Relaxed structures: CaSnTeO6

A uniaxial stress strained CaSnTeO6 along [1-100]. Positive strain is tensile. Indices refer to the conventional cell of the ordered crystal (P312). The atoms and the rest of the lattice relaxed, so that the only stress is the imposed one.

CaSnTeO6 (P312), relaxed in PBEsol (VASP):
{"group": "P312", "cell": {"a": 5.295, "c": 4.998}, "sites": [["Ca", "1a", 0, 0, 0], ["O", "6l", 0.3752, 0.0182, 0.7195], ["Sn", "1d", "1/3", "2/3", 0.5], ["Te", "1f", "2/3", "1/3", 0.5]]}

CaSnTeO6 (P312), relaxed in SG4 (VASP):
{"group": "P312", "cell": {"a": 5.29, "c": 5.027}, "sites": [["Ca", "1a", 0, 0, 0], ["O", "6l", 0.3754, 0.0184, 0.7184], ["Sn", "1d", "1/3", "2/3", 0.5], ["Te", "1f", "2/3", "1/3", 0.5]]}

CaSnTeO6 (P312), +1% uniaxial strain along [1-100], relaxed in HSE06 (VASP):
{"group": "C2", "cell": {"a": 5.25, "b": 9.223, "c": 5.03, "beta": 90.15}, "sites": [["Ca", "2a", 0, 0.0001, 0], ["O", "4c", 0.1319, 0.5101, 0.2863], ["O", "4c", 0.1682, 0.8104, 0.2857], ["O", "4c", 0.1972, 0.1793, 0.2861], ["Sn", "2b", 0, 0.3342, 0.5], ["Te", "2b", 0, 0.6662, 0.5]]}

CaSnTeO6 (P312), +1% uniaxial strain along [1-100], relaxed in PBEsol (VASP):
{"group": "C2", "cell": {"a": 5.273, "b": 9.263, "c": 4.984, "beta": 90.17}, "sites": [["Ca", "2a", 0, 0, 0], ["O", "4c", 0.1334, 0.5093, 0.2805], ["O", "4c", 0.1684, 0.8116, 0.2799], ["O", "4c", 0.195, 0.1789, 0.2804], ["Sn", "2b", 0, 0.3343, 0.5], ["Te", "2b", 0, 0.6662, 0.5]]}

CaSnTeO6 (P312), +1% uniaxial strain along [1-100], relaxed in r2SCAN (VASP):
{"group": "C2", "cell": {"a": 5.265, "b": 9.249, "c": 4.996, "beta": 90.19}, "sites": [["Ca", "2a", 0, 0, 0], ["O", "4c", 0.1324, 0.51, 0.2833], ["O", "4c", 0.168, 0.8107, 0.2827], ["O", "4c", 0.1965, 0.1791, 0.2832], ["Sn", "2b", 0, 0.3343, 0.5], ["Te", "2b", 0, 0.6662, 0.5]]}

CaSnTeO6 (P312), +1% uniaxial strain along [1-100], relaxed in SG4 (VASP):
{"group": "C2", "cell": {"a": 5.268, "b": 9.254, "c": 5.013, "beta": 90.17}, "sites": [["Ca", "2a", 0, 0, 0], ["O", "4c", 0.1334, 0.5094, 0.2817], ["O", "4c", 0.1683, 0.8115, 0.2811], ["O", "4c", 0.1953, 0.1789, 0.2815], ["Sn", "2b", 0, 0.3343, 0.5], ["Te", "2b", 0, 0.6662, 0.5]]}

CaSnTeO6 (P312), +2% uniaxial strain along [1-100], relaxed in HSE06 (VASP):
{"group": "C2", "cell": {"a": 5.229, "b": 9.315, "c": 5.017, "beta": 90.3}, "sites": [["Ca", "2a", 0, 0.0002, 0], ["O", "4c", 0.1315, 0.5103, 0.2864], ["O", "4c", 0.1674, 0.8095, 0.2853], ["O", "4c", 0.1957, 0.1796, 0.286], ["Sn", "2b", 0, 0.3351, 0.5], ["Te", "2b", 0, 0.6657, 0.5]]}

CaSnTeO6 (P312), +2% uniaxial strain along [1-100], relaxed in PBEsol (VASP):
{"group": "C2", "cell": {"a": 5.251, "b": 9.355, "c": 4.97, "beta": 90.34}, "sites": [["Ca", "2a", 0, 0, 0], ["O", "4c", 0.133, 0.5095, 0.2806], ["O", "4c", 0.1675, 0.8108, 0.2794], ["O", "4c", 0.1934, 0.1792, 0.2803], ["Sn", "2b", 0, 0.3351, 0.5], ["Te", "2b", 0, 0.6657, 0.5]]}

CaSnTeO6 (P312), +2% uniaxial strain along [1-100], relaxed in r2SCAN (VASP):
{"group": "C2", "cell": {"a": 5.243, "b": 9.341, "c": 4.982, "beta": 90.37}, "sites": [["Ca", "2a", 0, 0, 0], ["O", "4c", 0.1319, 0.5102, 0.2834], ["O", "4c", 0.167, 0.8099, 0.2822], ["O", "4c", 0.1949, 0.1794, 0.2831], ["Sn", "2b", 0, 0.3351, 0.5], ["Te", "2b", 0, 0.6657, 0.5]]}

CaSnTeO6 (P312), +2% uniaxial strain along [1-100], relaxed in SG4 (VASP):
{"group": "C2", "cell": {"a": 5.246, "b": 9.346, "c": 4.999, "beta": 90.32}, "sites": [["Ca", "2a", 0, 0.0001, 0], ["O", "4c", 0.133, 0.5097, 0.2818], ["O", "4c", 0.1674, 0.8107, 0.2806], ["O", "4c", 0.1937, 0.1792, 0.2815], ["Sn", "2b", 0, 0.3351, 0.5], ["Te", "2b", 0, 0.6657, 0.5]]}

CaSnTeO6 (P312), +3% uniaxial strain along [1-100], relaxed in HSE06 (VASP):
{"group": "C2", "cell": {"a": 5.207, "b": 9.406, "c": 5.005, "beta": 90.45}, "sites": [["Ca", "2a", 0, 0.0003, 0], ["O", "4c", 0.1312, 0.5106, 0.2865], ["O", "4c", 0.1667, 0.8088, 0.2849], ["O", "4c", 0.1944, 0.1799, 0.2859], ["Sn", "2b", 0, 0.3359, 0.5], ["Te", "2b", 0, 0.6653, 0.5]]}

CaSnTeO6 (P312), +3% uniaxial strain along [1-100], relaxed in PBEsol (VASP):
{"group": "C2", "cell": {"a": 5.228, "b": 9.446, "c": 4.957, "beta": 90.51}, "sites": [["Ca", "2a", 0, 0, 0], ["O", "4c", 0.1326, 0.5097, 0.2807], ["O", "4c", 0.1666, 0.81, 0.279], ["O", "4c", 0.1919, 0.1796, 0.2801], ["Sn", "2b", 0, 0.336, 0.5], ["Te", "2b", 0, 0.6653, 0.5]]}

CaSnTeO6 (P312), +3% uniaxial strain along [1-100], relaxed in r2SCAN (VASP):
{"group": "C2", "cell": {"a": 5.221, "b": 9.432, "c": 4.969, "beta": 90.54}, "sites": [["Ca", "2a", 0, 0, 0], ["O", "4c", 0.1314, 0.5104, 0.2835], ["O", "4c", 0.1661, 0.8092, 0.2818], ["O", "4c", 0.1933, 0.1798, 0.283], ["Sn", "2b", 0, 0.336, 0.5], ["Te", "2b", 0, 0.6653, 0.5]]}

CaSnTeO6 (P312), +3% uniaxial strain along [1-100], relaxed in SG4 (VASP):
{"group": "C2", "cell": {"a": 5.223, "b": 9.437, "c": 4.987, "beta": 90.48}, "sites": [["Ca", "2a", 0, 0.0002, 0], ["O", "4c", 0.1326, 0.5099, 0.2819], ["O", "4c", 0.1666, 0.8099, 0.2802], ["O", "4c", 0.1922, 0.1795, 0.2813], ["Sn", "2b", 0, 0.3359, 0.5], ["Te", "2b", 0, 0.6653, 0.5]]}

CaSnTeO6 (P312), +3% uniaxial strain along [1-100], other dimensions held, relaxed in HSE06 (VASP):
{"group": "C2", "cell": {"a": 5.272, "b": 9.406, "c": 5.041, "beta": 90.0}, "sites": [["Ca", "2a", 0, 0.9995, 0], ["O", "4c", 0.1314, 0.4895, 0.712], ["O", "4c", 0.169, 0.1912, 0.7131], ["O", "4c", 0.1976, 0.8199, 0.7124], ["Sn", "2b", 0, 0.6649, 0.5], ["Te", "2b", 0, 0.3343, 0.5]]}

CaSnTeO6 (P312), +3% uniaxial strain along [1-100], other dimensions held, relaxed in PBEsol (VASP):
{"group": "C2", "cell": {"a": 5.295, "b": 9.446, "c": 4.998, "beta": 90.0}, "sites": [["Ca", "2a", 0, 0.9998, 0], ["O", "4c", 0.133, 0.4903, 0.7176], ["O", "4c", 0.1691, 0.1898, 0.7188], ["O", "4c", 0.1954, 0.8204, 0.7179], ["Sn", "2b", 0, 0.6649, 0.5], ["Te", "2b", 0, 0.3342, 0.5]]}

CaSnTeO6 (P312), +3% uniaxial strain along [1-100], other dimensions held, relaxed in r2SCAN (VASP):
{"group": "C2", "cell": {"a": 5.287, "b": 9.432, "c": 5.01, "beta": 90.0}, "sites": [["Ca", "2a", 0, 0.9998, 0], ["O", "4c", 0.1319, 0.4897, 0.7149], ["O", "4c", 0.1687, 0.1907, 0.7161], ["O", "4c", 0.1969, 0.8202, 0.7151], ["Sn", "2b", 0, 0.6649, 0.5], ["Te", "2b", 0, 0.3342, 0.5]]}

CaSnTeO6 (P312), +3% uniaxial strain along [1-100], other dimensions held, relaxed in SG4 (VASP):
{"group": "C2", "cell": {"a": 5.29, "b": 9.437, "c": 5.027, "beta": 90.0}, "sites": [["Ca", "2a", 0, 0.9997, 0], ["O", "4c", 0.1329, 0.4902, 0.7164], ["O", "4c", 0.169, 0.19, 0.7176], ["O", "4c", 0.1956, 0.8204, 0.7167], ["Sn", "2b", 0, 0.6649, 0.5], ["Te", "2b", 0, 0.3343, 0.5]]}
